Relaxed structures from a DFT study of the fcc Cu(111) / 4 atomic planes of fcc Ir(111) / fcc Cu(111) junction

They can include metastable forms and reference structures, such as a clean host or a free molecule. Learned potentials proposed many of the starting structures, and made any amorphous part.

The stack (Cu130Ir48), relaxed in r2SCAN under constraints:
178
Lattice="9.2173 0 0 -4.6086 7.9824 0 0 0 41" pbc="T T F"
Cu 5.318 0.205 6.5
Cu 2.836 0.819 6.5
Cu 0.355 1.433 6.5
Cu 7.09 2.047 6.5
Cu 4.609 2.661 6.5
Cu 2.127 3.275 6.5
Cu -0.355 3.889 6.5
Cu 6.381 4.503 6.5
Cu 3.9 5.117 6.5
Cu 1.418 5.731 6.5
Cu -1.064 6.345 6.5
Cu -3.545 6.959 6.5
Cu 3.191 7.573 6.5
Cu 1.418 0.409 8.548
Cu 8.154 1.023 8.548
Cu 5.672 1.637 8.548
Cu 3.191 2.251 8.548
Cu 0.709 2.865 8.548
Cu -1.773 3.48 8.548
Cu 4.963 4.094 8.548
Cu 2.482 4.708 8.548
Cu 0 5.322 8.548
Cu -2.482 5.936 8.548
Cu 4.254 6.55 8.548
Cu 1.773 7.164 8.548
Cu -0.709 7.778 8.548
Cu 6.73 0.601 10.569
Cu 4.266 1.223 10.596
Cu 1.79 1.834 10.589
Cu -0.718 2.452 10.572
Cu 6.01 3.082 10.585
Cu 3.539 3.678 10.608
Cu 1.052 4.273 10.598
Cu -1.437 4.911 10.592
Cu 5.301 5.534 10.597
Cu 2.82 6.117 10.587
Cu 0.348 6.729 10.59
Cu -2.117 7.367 10.593
Cu -4.606 7.978 10.572
Cu 5.329 0.146 12.624
Cu 0.365 1.452 12.588
Cu 7.05 2.043 12.581
Cu -0.414 3.885 12.634
Cu -3.518 6.995 12.633
Cu 3.2 7.548 12.583
Cu 2.879 0.819 12.66
Cu 4.606 2.659 12.669
Cu 2.12 3.259 12.676
Cu 6.337 4.535 12.655
Cu 3.884 5.123 12.673
Cu 1.396 5.674 12.656
Cu -1.072 6.333 12.662
Cu 8.14 1.036 14.529
Cu 5.653 1.466 14.647
Cu 1.444 0.566 14.669
Cu 3.179 2.262 14.739
Cu 0.57 2.942 14.669
Cu -1.956 3.426 14.661
Cu 4.918 4.064 14.732
Cu 2.512 4.684 14.74
Cu -0.066 5.281 14.737
Cu -2.486 5.993 14.744
Cu 4.382 6.634 14.663
Cu 1.901 7.042 14.65
Cu -0.656 7.709 14.737
Ir 3.544 0.965 16.962
Ir 8.155 0.957 16.996
Ir 1.265 2.262 16.963
Ir 5.865 2.328 16.967
Ir -1.026 3.624 16.961
Ir 3.545 3.627 16.96
Ir 1.237 4.954 16.963
Ir 5.854 4.954 16.962
Ir -1.064 6.288 16.953
Ir 3.507 6.278 16.966
Ir -3.383 7.581 16.96
Ir 1.217 7.644 16.964
Ir 0.479 0.958 19.175
Ir 5.08 0.974 19.186
Ir 2.781 2.295 19.203
Ir 7.392 2.297 19.167
Ir 0.485 3.622 19.182
Ir 5.081 3.626 19.198
Ir -1.825 4.952 19.182
Ir 2.778 4.951 19.206
Ir 0.476 6.288 19.188
Ir 5.077 6.276 19.188
Ir -1.832 7.614 19.192
Ir 2.774 7.614 19.177
Ir 1.998 0.963 21.44
Ir 6.618 0.965 21.418
Ir -0.302 2.293 21.415
Ir 4.306 2.291 21.446
Ir 1.996 3.626 21.445
Ir 6.618 3.614 21.424
Ir 4.313 4.949 21.45
Ir -0.298 4.954 21.429
Ir -2.601 6.278 21.431
Ir 2.012 6.293 21.439
Ir -0.298 7.618 21.431
Ir 4.313 7.618 21.422
Ir 3.523 3.618 23.632
Ir 1.242 4.991 23.649
Ir 3.577 6.287 23.639
Ir 3.515 0.961 23.667
Ir 8.17 0.966 23.66
Ir 1.214 2.316 23.661
Ir 5.834 2.265 23.655
Ir -1.077 3.627 23.658
Ir 5.859 4.921 23.651
Ir -1.053 6.289 23.666
Ir -3.357 7.597 23.66
Ir 1.252 7.629 23.657
Cu 0.169 0.099 25.91
Cu 6.94 0.639 25.888
Cu 4.618 1.299 25.917
Cu 2.178 1.863 25.931
Cu -0.449 2.466 25.869
Cu 6.312 3.231 25.918
Cu -1.225 4.966 25.899
Cu 0.535 6.676 25.893
Cu -1.878 7.451 25.866
Cu 1.326 4.182 25.994
Cu 5.455 5.735 25.962
Cu 2.938 6.137 26.023
Cu 3.879 3.779 26.07
Cu 0.617 1.506 27.945
Cu 7.333 2.082 27.934
Cu 5.572 0.206 27.956
Cu 3.122 0.858 27.972
Cu 4.891 2.688 28.01
Cu 2.39 3.304 28.03
Cu -0.157 3.924 27.965
Cu -2.625 4.579 27.974
Cu 4.134 5.196 28.047
Cu 1.613 5.739 28.017
Cu -0.85 6.385 27.96
Cu -3.301 7.06 27.976
Cu 3.431 7.628 27.976
Cu 1.666 0.475 30.024
Cu 8.4 1.08 30.015
Cu 5.925 1.665 30.026
Cu 3.442 2.29 30.043
Cu 0.938 2.92 30.029
Cu -1.551 3.523 30.018
Cu 5.202 4.138 30.043
Cu 0.216 5.363 30.034
Cu -2.252 5.992 30.026
Cu 4.5 6.616 30.042
Cu 2.017 7.203 30.03
Cu -0.463 7.815 30.024
Cu 2.715 4.754 30.053
Cu 0.234 0.04 32.071
Cu 6.97 0.654 32.071
Cu 4.488 1.268 32.071
Cu 2.007 1.882 32.071
Cu -0.475 2.496 32.071
Cu 6.261 3.11 32.071
Cu 3.779 3.724 32.071
Cu 1.298 4.338 32.071
Cu -1.184 4.952 32.071
Cu 5.552 5.566 32.071
Cu 3.07 6.18 32.071
Cu 0.589 6.794 32.071
Cu -1.893 7.408 32.071
Cu 5.552 0.245 34.12
Cu 3.07 0.859 34.12
Cu 0.589 1.473 34.12
Cu 7.324 2.087 34.12
Cu 4.843 2.701 34.12
Cu 2.361 3.315 34.12
Cu -0.12 3.929 34.12
Cu -2.602 4.543 34.12
Cu 4.134 5.157 34.12
Cu 1.652 5.771 34.12
Cu -0.829 6.385 34.12
Cu -3.311 6.999 34.12
Cu 3.425 7.613 34.12

The stack (Cu130Ir48), relaxed in r2SCAN under constraints:
178
Lattice="9.2173 0 0 -4.6086 7.9824 0 0 0 41" pbc="T T F"
Cu 5.318 0.205 6.5
Cu 2.836 0.819 6.5
Cu 0.355 1.433 6.5
Cu 7.09 2.047 6.5
Cu 4.609 2.661 6.5
Cu 2.127 3.275 6.5
Cu -0.355 3.889 6.5
Cu 6.381 4.503 6.5
Cu 3.9 5.117 6.5
Cu 1.418 5.731 6.5
Cu -1.064 6.345 6.5
Cu -3.545 6.959 6.5
Cu 3.191 7.573 6.5
Cu 1.418 0.409 8.548
Cu 8.154 1.023 8.548
Cu 5.672 1.637 8.548
Cu 3.191 2.251 8.548
Cu 0.709 2.865 8.548
Cu -1.773 3.48 8.548
Cu 4.963 4.094 8.548
Cu 2.482 4.708 8.548
Cu 0 5.322 8.548
Cu -2.482 5.936 8.548
Cu 4.254 6.55 8.548
Cu 1.773 7.164 8.548
Cu -0.709 7.778 8.548
Cu 6.73 0.6 10.571
Cu 4.268 1.223 10.597
Cu 1.79 1.834 10.587
Cu -0.718 2.454 10.571
Cu 6.012 3.081 10.586
Cu 3.541 3.677 10.608
Cu 1.053 4.275 10.597
Cu -1.437 4.914 10.591
Cu 5.301 5.534 10.598
Cu 2.821 6.115 10.588
Cu 0.349 6.73 10.592
Cu -2.118 7.369 10.593
Cu 4.61 7.978 10.572
Cu 5.331 0.148 12.63
Cu 0.366 1.453 12.583
Cu 7.055 2.04 12.583
Cu -0.415 3.891 12.629
Cu -3.52 6.997 12.632
Cu 3.198 7.542 12.585
Cu 2.881 0.824 12.656
Cu 4.613 2.658 12.672
Cu 2.12 3.26 12.672
Cu 6.338 4.536 12.656
Cu 3.885 5.119 12.675
Cu 1.394 5.676 12.659
Cu -1.072 6.339 12.663
Cu 8.155 1.019 14.527
Cu 1.452 0.573 14.662
Cu 5.667 1.466 14.658
Cu 3.181 2.277 14.736
Cu 0.565 2.945 14.658
Cu -1.95 3.418 14.656
Cu 4.923 4.062 14.738
Cu 2.501 4.687 14.74
Cu -0.08 5.289 14.739
Cu -2.485 5.997 14.74
Cu 4.385 6.62 14.664
Cu 1.896 7.041 14.661
Cu -0.659 7.726 14.741
Ir 3.516 1.008 16.962
Ir 8.125 1.011 16.996
Ir 1.238 2.311 16.966
Ir 5.836 2.378 16.965
Ir -1.053 3.675 16.964
Ir 3.52 3.672 16.961
Ir 1.214 5.002 16.963
Ir 5.826 5.004 16.963
Ir -1.09 6.333 16.954
Ir 3.48 6.328 16.965
Ir -3.411 7.629 16.961
Ir 1.191 7.693 16.96
Ir 0.451 1.007 19.172
Ir 5.052 1.021 19.184
Ir 2.755 2.343 19.203
Ir 7.363 2.346 19.172
Ir 0.459 3.67 19.185
Ir 5.054 3.674 19.204
Ir -1.854 5 19.188
Ir 2.752 5 19.203
Ir 0.448 6.336 19.188
Ir 5.05 6.325 19.185
Ir -1.86 7.662 19.189
Ir 2.747 7.663 19.172
Ir 1.967 1.013 21.435
Ir 6.589 1.009 21.416
Ir -0.329 2.34 21.416
Ir 4.281 2.337 21.447
Ir 1.975 3.676 21.448
Ir 6.591 3.662 21.435
Ir -0.323 5.003 21.43
Ir 4.288 5.003 21.447
Ir -2.631 6.329 21.431
Ir 1.985 6.341 21.434
Ir -0.329 7.665 21.431
Ir 4.283 7.666 21.417
Ir 3.518 3.672 23.624
Ir 3.479 1.008 23.656
Ir 8.123 1.011 23.659
Ir 5.807 2.305 23.654
Ir 1.188 2.372 23.653
Ir -1.09 3.675 23.658
Ir 1.228 5.036 23.658
Ir 5.844 4.973 23.659
Ir -1.093 6.333 23.666
Ir 3.555 6.337 23.655
Ir -3.396 7.663 23.657
Ir 1.209 7.661 23.656
Cu 9.143 0.001 25.88
Cu 6.72 0.626 25.881
Cu -0.754 2.409 25.884
Cu -1.523 4.942 25.878
Cu 0.302 6.672 25.88
Cu -2.102 7.381 25.88
Cu 4.376 1.27 25.963
Cu 1.863 1.743 25.962
Cu 5.976 3.221 25.961
Cu 0.974 4.114 25.959
Cu 5.139 5.63 25.957
Cu 2.649 6.051 25.956
Cu 3.489 3.671 26.092
Cu 0.306 1.427 27.947
Cu 7.03 2.03 27.947
Cu 3.15 7.552 27.945
Cu 5.305 0.152 27.963
Cu 2.841 0.797 27.991
Cu 4.588 2.648 28.036
Cu 2.061 3.235 28.036
Cu -0.455 3.864 27.964
Cu 6.312 4.54 27.989
Cu 3.836 5.129 28.034
Cu 1.337 5.673 27.988
Cu -1.111 6.33 27.957
Cu -3.577 6.994 27.961
Cu 1.373 0.413 30.022
Cu 8.102 1.011 30.011
Cu 5.631 1.606 30.033
Cu 3.144 2.234 30.049
Cu 0.636 2.853 30.033
Cu -1.842 3.465 30.023
Cu 4.913 4.088 30.049
Cu 2.424 4.692 30.048
Cu -0.065 5.301 30.027
Cu -2.532 5.939 30.028
Cu 4.214 6.555 30.032
Cu 1.733 7.136 30.022
Cu -0.746 7.756 30.028
Cu 6.68 0.594 32.071
Cu 4.198 1.208 32.071
Cu 1.716 1.822 32.071
Cu -0.765 2.436 32.071
Cu 5.971 3.05 32.071
Cu 3.489 3.664 32.071
Cu 1.007 4.278 32.071
Cu -1.474 4.892 32.071
Cu 5.261 5.506 32.071
Cu 2.78 6.12 32.071
Cu 0.298 6.734 32.071
Cu -2.183 7.348 32.071
Cu 4.552 7.962 32.071
Cu 5.261 0.185 34.12
Cu 2.78 0.799 34.12
Cu 0.298 1.413 34.12
Cu 7.034 2.027 34.12
Cu 4.552 2.641 34.12
Cu 2.071 3.255 34.12
Cu -0.411 3.869 34.12
Cu 6.325 4.483 34.12
Cu 3.843 5.097 34.12
Cu 1.362 5.711 34.12
Cu -1.12 6.325 34.12
Cu -3.601 6.939 34.12
Cu 3.134 7.553 34.12

The stack (Cu130Ir48), relaxed in r2SCAN under constraints:
178
Lattice="9.2173 0 0 -4.6086 7.9824 0 0 0 41" pbc="T T F"
Cu 5.318 0.205 6.5
Cu 2.836 0.819 6.5
Cu 0.355 1.433 6.5
Cu 7.09 2.047 6.5
Cu 4.609 2.661 6.5
Cu 2.127 3.275 6.5
Cu -0.355 3.889 6.5
Cu 6.381 4.503 6.5
Cu 3.9 5.117 6.5
Cu 1.418 5.731 6.5
Cu -1.064 6.345 6.5
Cu -3.545 6.959 6.5
Cu 3.191 7.573 6.5
Cu 1.418 0.409 8.548
Cu 8.154 1.023 8.548
Cu 5.672 1.637 8.548
Cu 3.191 2.251 8.548
Cu 0.709 2.865 8.548
Cu -1.773 3.48 8.548
Cu 4.963 4.094 8.548
Cu 2.482 4.708 8.548
Cu 0 5.322 8.548
Cu -2.482 5.936 8.548
Cu 4.254 6.55 8.548
Cu 1.773 7.164 8.548
Cu -0.709 7.778 8.548
Cu 6.75 0.605 10.585
Cu 4.242 1.227 10.571
Cu 1.759 1.853 10.59
Cu -0.714 2.446 10.607
Cu 6.014 3.048 10.596
Cu 3.526 3.688 10.592
Cu 1.048 4.303 10.597
Cu -1.433 4.885 10.586
Cu 5.315 5.506 10.593
Cu 2.846 6.142 10.59
Cu 0.354 6.748 10.571
Cu -2.131 7.356 10.573
Cu -4.594 7.978 10.598
Cu 5.318 0.222 12.581
Cu 2.801 0.812 12.591
Cu 4.547 2.667 12.629
Cu 1.445 5.767 12.625
Cu -1.058 6.305 12.585
Cu -3.527 6.909 12.638
Cu 0.36 1.431 12.678
Cu 7.076 2.029 12.668
Cu 2.09 3.31 12.661
Cu -0.367 3.882 12.669
Cu 6.359 4.45 12.658
Cu 3.897 5.118 12.661
Cu 3.235 7.583 12.652
Cu -0.724 7.744 14.534
Cu 1.799 7.332 14.645
Cu 1.408 0.251 14.676
Cu 8.136 1.066 14.736
Cu 5.51 1.703 14.653
Cu 3.025 2.186 14.665
Cu 0.688 2.845 14.742
Cu -1.754 3.452 14.728
Cu 4.89 4.063 14.743
Cu 2.498 4.788 14.734
Cu 0.141 5.374 14.653
Cu -2.366 5.801 14.674
Cu 4.302 6.522 14.736
Ir 1.629 1.22 16.966
Ir 6.249 1.155 16.962
Ir -0.691 2.513 16.958
Ir 3.954 2.518 16.957
Ir 1.608 3.846 16.962
Ir 6.222 3.852 16.957
Ir -0.73 5.178 16.971
Ir 3.915 5.173 16.951
Ir -3.014 6.54 16.966
Ir 1.599 6.472 16.967
Ir -0.688 7.841 17.002
Ir 3.923 7.831 16.963
Ir 3.154 1.191 19.182
Ir 7.766 1.186 19.196
Ir 0.844 2.518 19.204
Ir 5.468 2.513 19.169
Ir -1.458 3.844 19.192
Ir 3.153 3.843 19.179
Ir 0.84 5.169 19.193
Ir 5.457 5.18 19.182
Ir -1.461 6.51 19.187
Ir 3.15 6.504 19.187
Ir -3.764 7.848 19.199
Ir 0.855 7.835 19.177
Ir 4.689 1.188 21.416
Ir 2.378 2.512 21.437
Ir 6.982 2.517 21.428
Ir 0.063 3.849 21.445
Ir 4.685 3.838 21.414
Ir -2.233 5.179 21.435
Ir 2.381 5.168 21.432
Ir 0.081 6.514 21.43
Ir 4.684 6.502 21.433
Ir -2.228 7.842 21.436
Ir 2.381 7.84 21.433
Ir 0.067 1.188 21.451
Ir 1.593 3.833 23.63
Ir 3.923 5.144 23.649
Ir -0.691 5.212 23.64
Ir 1.646 6.498 23.636
Ir 1.587 1.185 23.668
Ir 6.237 1.191 23.664
Ir -0.72 2.538 23.66
Ir 3.907 2.491 23.659
Ir 6.205 3.856 23.661
Ir -2.985 6.52 23.666
Ir 3.924 7.818 23.667
Ir -0.668 7.851 23.656
Cu -3.813 7.769 25.849
Cu 7.458 0.432 25.912
Cu 4.983 0.994 25.898
Cu 2.656 1.655 25.914
Cu 0.242 2.201 25.94
Cu 6.848 2.786 25.897
Cu 4.357 3.558 25.912
Cu 6.074 5.257 25.9
Cu 3.536 6.069 25.93
Cu -1.426 7.019 25.903
Cu -0.605 4.537 26.017
Cu 0.986 6.518 26.02
Cu 1.922 4.163 26.056
Cu 2.192 0.2 27.936
Cu -0.284 0.775 27.947
Cu 5.055 6.337 27.941
Cu 6.433 1.405 27.97
Cu 3.988 2.064 27.971
Cu 1.522 2.645 28.006
Cu -0.977 3.195 28.004
Cu 5.779 3.864 27.966
Cu 3.311 4.527 28.013
Cu -1.699 5.693 27.981
Cu 2.524 6.956 27.993
Cu 0.02 7.577 27.994
Cu 0.773 5.094 28.05
Cu 3.607 0.614 30.027
Cu 1.133 1.204 30.022
Cu 7.871 1.801 30.031
Cu 5.399 2.442 30.028
Cu 2.921 3.063 30.038
Cu 0.431 3.655 30.049
Cu -2.039 4.274 30.032
Cu 4.712 4.9 30.031
Cu 2.21 5.512 30.047
Cu -0.286 6.131 30.044
Cu -2.755 6.744 30.016
Cu 3.979 7.341 30.02
Cu 1.481 7.965 30.034
Cu 7.528 0.4 32.072
Cu 5.046 1.014 32.072
Cu 2.564 1.628 32.072
Cu 0.083 2.242 32.072
Cu 6.818 2.856 32.072
Cu 4.337 3.47 32.072
Cu 1.855 4.084 32.072
Cu -0.626 4.698 32.072
Cu 6.109 5.312 32.072
Cu 3.628 5.926 32.072
Cu 1.146 6.54 32.072
Cu -1.335 7.154 32.072
Cu -3.817 7.768 32.072
Cu 2.21 0.195 34.121
Cu -0.272 0.809 34.121
Cu 6.464 1.423 34.121
Cu 3.982 2.037 34.121
Cu 1.501 2.651 34.121
Cu -0.981 3.265 34.121
Cu 5.755 3.879 34.121
Cu 3.273 4.493 34.121
Cu 0.792 5.107 34.121
Cu -1.69 5.721 34.121
Cu 5.046 6.335 34.121
Cu 2.564 6.949 34.121
Cu 0.083 7.563 34.121

The stack (Cu129Ir48), relaxed in r2SCAN under constraints:
177
Lattice="9.2173 0 0 -4.6086 7.9824 0 0 0 41" pbc="T T F"
Cu 5.318 0.205 6.5
Cu 2.836 0.819 6.5
Cu 0.355 1.433 6.5
Cu 7.09 2.047 6.5
Cu 4.609 2.661 6.5
Cu 2.127 3.275 6.5
Cu -0.355 3.889 6.5
Cu 6.381 4.503 6.5
Cu 3.9 5.117 6.5
Cu 1.418 5.731 6.5
Cu -1.064 6.345 6.5
Cu -3.545 6.959 6.5
Cu 3.191 7.573 6.5
Cu 1.418 0.409 8.548
Cu 8.154 1.023 8.548
Cu 5.672 1.637 8.548
Cu 3.191 2.251 8.548
Cu 0.709 2.865 8.548
Cu -1.773 3.48 8.548
Cu 4.963 4.094 8.548
Cu 2.482 4.708 8.548
Cu 0 5.322 8.548
Cu -2.482 5.936 8.548
Cu 4.254 6.55 8.548
Cu 1.773 7.164 8.548
Cu -0.709 7.778 8.548
Cu 6.72 0.624 10.581
Cu 4.25 1.224 10.605
Cu 1.761 1.819 10.596
Cu -0.731 2.456 10.588
Cu 6.007 3.08 10.595
Cu 3.527 3.662 10.589
Cu 1.053 4.272 10.589
Cu -1.414 4.912 10.592
Cu 5.317 5.524 10.573
Cu 2.827 6.125 10.568
Cu 0.364 6.748 10.593
Cu -2.11 7.362 10.585
Cu 4.6 7.978 10.569
Cu 0.292 1.432 12.622
Cu 7.038 2.077 12.644
Cu 6.396 4.542 12.636
Cu 3.905 5.095 12.589
Cu 1.422 5.669 12.62
Cu -3.527 6.983 12.585
Cu 3.155 7.563 12.574
Cu 5.319 0.198 12.659
Cu 2.833 0.809 12.668
Cu 4.588 2.67 12.674
Cu 2.097 3.223 12.657
Cu -0.376 3.879 12.657
Cu -1.025 6.346 12.654
Cu 4.273 6.574 14.53
Cu 7.962 0.967 14.636
Cu 1.773 6.983 14.638
Cu 1.29 0.507 14.654
Cu 5.607 1.59 14.723
Cu 3.198 2.239 14.739
Cu 0.609 2.834 14.723
Cu -1.808 3.522 14.733
Cu 5.074 4.173 14.672
Cu 2.604 4.6 14.654
Cu 0.043 5.253 14.736
Cu -2.444 6.091 14.675
Cu -0.715 7.785 14.722
Ir 4.162 1.158 16.949
Ir 1.852 2.478 16.95
Ir -0.449 3.818 16.942
Ir -2.776 5.115 16.949
Ir -0.459 6.478 16.949
Ir -0.416 1.155 16.961
Ir 6.469 2.491 16.953
Ir 4.118 3.813 16.95
Ir 1.827 5.176 16.951
Ir 4.147 6.473 16.992
Ir -2.738 7.773 16.96
Ir 1.864 7.844 16.961
Ir 1.096 1.151 19.178
Ir 5.691 1.16 19.191
Ir -1.217 2.484 19.174
Ir 3.388 2.482 19.184
Ir 1.084 3.818 19.168
Ir 5.685 3.81 19.176
Ir -1.224 5.145 19.172
Ir 3.381 5.144 19.173
Ir -3.523 6.472 19.173
Ir 1.081 6.487 19.176
Ir -1.216 7.808 19.186
Ir 3.39 7.812 19.176
Ir 2.617 1.156 21.425
Ir 7.223 1.156 21.432
Ir 0.311 2.484 21.414
Ir 4.917 2.486 21.429
Ir -1.997 3.815 21.417
Ir 2.613 3.815 21.415
Ir 0.31 5.144 21.412
Ir 4.915 5.146 21.415
Ir -1.994 6.476 21.422
Ir 2.614 6.476 21.419
Ir -4.296 7.807 21.422
Ir 0.311 7.806 21.432
Ir 4.156 1.158 23.649
Ir 1.85 2.484 23.644
Ir -0.459 3.807 23.641
Ir 4.145 3.82 23.642
Ir 1.846 5.137 23.642
Ir -2.769 5.152 23.64
Ir -0.452 6.467 23.647
Ir -2.75 7.813 23.644
Ir -0.455 1.157 23.657
Ir 6.448 2.49 23.656
Ir 4.152 6.48 23.654
Ir 1.851 7.802 23.659
Cu 5.702 1.121 25.805
Cu 1.147 1.182 25.801
Cu -1.333 2.46 25.805
Cu 3.408 2.508 25.805
Cu 1.033 3.713 25.801
Cu 5.572 3.923 25.799
Cu -1.291 5.068 25.751
Cu 3.348 5.175 25.8
Cu 1.111 6.348 25.797
Cu -3.489 6.618 25.785
Cu -1.076 7.789 25.787
Cu 3.403 7.835 25.806
Cu 0.263 0.328 27.876
Cu 7.085 1.029 27.864
Cu 4.53 1.644 27.878
Cu 2.067 2.261 27.865
Cu -0.29 2.909 27.902
Cu 6.48 3.427 27.913
Cu 3.89 4.026 27.867
Cu 1.416 4.798 27.891
Cu 3.127 6.532 27.877
Cu 0.598 7.278 27.906
Cu -1.953 7.76 27.949
Cu -1.051 5.384 28.028
Cu 5.625 5.784 27.96
Cu 5.64 0.643 29.948
Cu 3.146 1.235 29.944
Cu 0.681 1.809 29.938
Cu 4.939 3.071 29.935
Cu 2.441 3.677 29.93
Cu 1.713 6.161 29.948
Cu 3.492 7.967 29.947
Cu 7.443 2.439 29.956
Cu -0.012 4.289 29.974
Cu -2.51 4.889 29.988
Cu 4.182 5.504 29.953
Cu -0.755 6.788 29.989
Cu -3.263 7.336 29.971
Cu 4.209 0.189 31.993
Cu 1.727 0.803 31.993
Cu -0.754 1.417 31.993
Cu 5.982 2.032 31.993
Cu 3.5 2.646 31.993
Cu 1.018 3.26 31.993
Cu -1.463 3.874 31.993
Cu 5.272 4.488 31.993
Cu 2.791 5.102 31.993
Cu 0.309 5.716 31.993
Cu -2.172 6.33 31.993
Cu 4.563 6.944 31.993
Cu 2.082 7.558 31.993
Cu 0.309 0.394 34.042
Cu 7.045 1.008 34.042
Cu 4.563 1.622 34.042
Cu 2.082 2.236 34.042
Cu -0.4 2.85 34.042
Cu 6.336 3.464 34.042
Cu 3.854 4.078 34.042
Cu 1.373 4.692 34.042
Cu -1.109 5.306 34.042
Cu 5.627 5.92 34.042
Cu 3.145 6.534 34.042
Cu 0.664 7.148 34.042
Cu -1.818 7.762 34.042

The stack (Cu128Ir48), relaxed in r2SCAN under constraints:
176
Lattice="9.2173 0 0 -4.6086 7.9824 0 0 0 41" pbc="T T F"
Cu 5.318 0.205 6.5
Cu 2.836 0.819 6.5
Cu 0.355 1.433 6.5
Cu 7.09 2.047 6.5
Cu 4.609 2.661 6.5
Cu 2.127 3.275 6.5
Cu -0.355 3.889 6.5
Cu 6.381 4.503 6.5
Cu 3.9 5.117 6.5
Cu 1.418 5.731 6.5
Cu -1.064 6.345 6.5
Cu -3.545 6.959 6.5
Cu 3.191 7.573 6.5
Cu 1.418 0.409 8.548
Cu 8.154 1.023 8.548
Cu 5.672 1.637 8.548
Cu 3.191 2.251 8.548
Cu 0.709 2.865 8.548
Cu -1.773 3.48 8.548
Cu 4.963 4.094 8.548
Cu 2.482 4.708 8.548
Cu 0 5.322 8.548
Cu -2.482 5.936 8.548
Cu 4.254 6.55 8.548
Cu 1.773 7.164 8.548
Cu -0.709 7.778 8.548
Cu -0.007 0.02 10.603
Cu 6.738 0.584 10.588
Cu 4.249 1.184 10.588
Cu 1.792 1.847 10.59
Cu -0.679 2.474 10.559
Cu 6.024 3.025 10.554
Cu 3.56 3.658 10.601
Cu 1.081 4.308 10.591
Cu -1.454 4.922 10.558
Cu 5.281 5.528 10.58
Cu 2.829 6.134 10.615
Cu 0.329 6.734 10.606
Cu -2.163 7.372 10.588
Cu 6.278 4.412 12.544
Cu 0.422 1.524 12.647
Cu 7.218 2.031 12.559
Cu 4.654 2.523 12.633
Cu -0.397 4.022 12.573
Cu -1.2 6.367 12.64
Cu 5.369 0.17 12.658
Cu 2.825 0.803 12.673
Cu 2.125 3.303 12.659
Cu 3.847 5.037 12.671
Cu 1.385 5.782 12.681
Cu -3.614 6.925 12.654
Cu 3.247 7.562 12.675
Cu -0.338 0.686 14.743
Cu 4.302 0.808 14.737
Cu 2.017 2.024 14.736
Cu 4.341 3.531 14.745
Cu 2.086 4.698 14.738
Cu -0.161 5.998 14.74
Cu 4.387 6.138 14.739
Cu -2.478 7.408 14.736
Cu 1.984 7.383 14.737
Cu 6.516 2.114 14.768
Cu -0.257 3.25 14.762
Cu -2.443 4.803 14.774
Ir 2.814 0.745 16.899
Ir 7.415 0.745 16.888
Ir 0.511 2.063 16.901
Ir 5.107 2.081 16.902
Ir -1.794 3.403 16.895
Ir 2.814 3.402 16.891
Ir 0.514 4.725 16.887
Ir 5.126 4.744 16.89
Ir -1.783 6.072 16.901
Ir 2.816 6.066 16.881
Ir -4.092 7.398 16.891
Ir 0.506 7.398 16.887
Ir 1.28 0.742 19.133
Ir 5.884 0.745 19.115
Ir -1.027 2.073 19.12
Ir 3.579 2.075 19.131
Ir 1.279 3.402 19.121
Ir 5.886 3.407 19.119
Ir -1.024 4.734 19.118
Ir 3.584 4.736 19.111
Ir -3.327 6.068 19.121
Ir 1.278 6.064 19.106
Ir -1.025 7.398 19.127
Ir 3.583 7.398 19.11
Ir 2.051 7.395 21.349
Ir -0.255 0.743 21.366
Ir 4.357 0.745 21.368
Ir 2.051 2.075 21.376
Ir 6.658 2.074 21.361
Ir -0.252 3.403 21.364
Ir 4.356 3.409 21.364
Ir -2.555 4.736 21.364
Ir 2.053 4.737 21.353
Ir -0.249 6.064 21.357
Ir 4.355 6.069 21.354
Ir -2.555 7.395 21.374
Ir 2.821 0.745 23.601
Ir 7.418 0.738 23.583
Ir 0.51 2.069 23.598
Ir 5.118 2.078 23.59
Ir -1.791 3.399 23.586
Ir 2.819 3.414 23.594
Ir 0.523 4.732 23.583
Ir 5.124 4.748 23.581
Ir -1.776 6.061 23.589
Ir 2.819 6.069 23.583
Ir -4.094 7.395 23.596
Ir 0.517 7.392 23.586
Cu 1.297 0.719 25.746
Cu 5.779 0.753 25.739
Cu -1.124 1.964 25.731
Cu 3.527 2.163 25.746
Cu 1.271 3.347 25.743
Cu 5.839 3.482 25.692
Cu -0.927 4.61 25.723
Cu 3.622 4.86 25.743
Cu 1.309 6.033 25.745
Cu -3.184 6.115 25.736
Cu -0.96 7.386 25.741
Cu 3.555 7.409 25.743
Cu 0.02 0.198 27.815
Cu 6.872 0.801 27.845
Cu 4.335 1.331 27.831
Cu 1.811 2.023 27.796
Cu 3.563 3.741 27.842
Cu 1.046 4.554 27.823
Cu 2.829 6.281 27.812
Cu 0.363 6.961 27.821
Cu -2.199 7.551 27.805
Cu -0.625 2.761 27.872
Cu -1.52 5.18 27.903
Cu 5.212 5.613 27.873
Cu 6.094 3.186 27.97
Cu 5.358 0.387 29.89
Cu 2.846 0.999 29.869
Cu 0.377 1.606 29.879
Cu 7.141 2.209 29.928
Cu 4.607 2.816 29.914
Cu 2.108 3.452 29.876
Cu -0.354 4.105 29.909
Cu 6.37 4.683 29.932
Cu 3.874 5.266 29.903
Cu 1.42 5.924 29.891
Cu -1.056 6.561 29.895
Cu -3.543 7.124 29.88
Cu 3.22 7.727 29.889
Cu 1.42 0.579 31.934
Cu 8.156 1.193 31.934
Cu 5.674 1.807 31.934
Cu 3.193 2.421 31.934
Cu 0.711 3.035 31.934
Cu -1.77 3.649 31.934
Cu 4.965 4.263 31.934
Cu 2.484 4.877 31.934
Cu 0.002 5.491 31.934
Cu -2.479 6.105 31.934
Cu 4.256 6.72 31.934
Cu 1.775 7.334 31.934
Cu -0.707 7.948 31.934
Cu 0.002 0.17 33.983
Cu 6.738 0.784 33.983
Cu 4.256 1.398 33.983
Cu 1.775 2.012 33.983
Cu -0.707 2.626 33.983
Cu 6.029 3.24 33.983
Cu 3.547 3.854 33.983
Cu 1.066 4.468 33.983
Cu -1.416 5.082 33.983
Cu 5.32 5.696 33.983
Cu 2.838 6.31 33.983
Cu 0.357 6.924 33.983
Cu -2.125 7.538 33.983
